Relaxed crystal structures

Sr2AlNbO6 (R-3m), relaxed in r2SCAN:
{"group": "R-3m", "cell": {"a": 5.508, "c": 27.225}, "sites": [["Sr", "3a", 0, 0, 0], ["Sr", "3b", 0, 0, 0.5], ["Sr", "6c", 0, 0, 0.2425], ["Al", "6c", 0, 0, 0.1299], ["Nb", "6c", 0, 0, 0.3794], ["O", "9e", 0.5, 0, 0], ["O", "9d", 0.5, 0, 0.5], ["O", "18h", 0.5038, 0.4962, 0.2491]]}

Sr2AlNbO6 (P-3m1), relaxed in r2SCAN:
{"group": "P-3m1", "cell": {"a": 5.563, "c": 13.681}, "sites": [["Sr", "2c", 0, 0, 0.252], ["Sr", "2d", "1/3", "2/3", 0.1026], ["Sr", "2d", "1/3", "2/3", 0.3956], ["Al", "1a", 0, 0, 0], ["Al", "2d", "1/3", "2/3", 0.6518], ["Nb", "1b", 0, 0, 0.5], ["Nb", "2d", "1/3", "2/3", 0.8465], ["O", "6i", 0.5112, 0.4888, 0.2517], ["O", "6i", 0.8388, 0.1612, 0.0797], ["O", "6i", 0.8321, 0.1679, 0.4164]]}
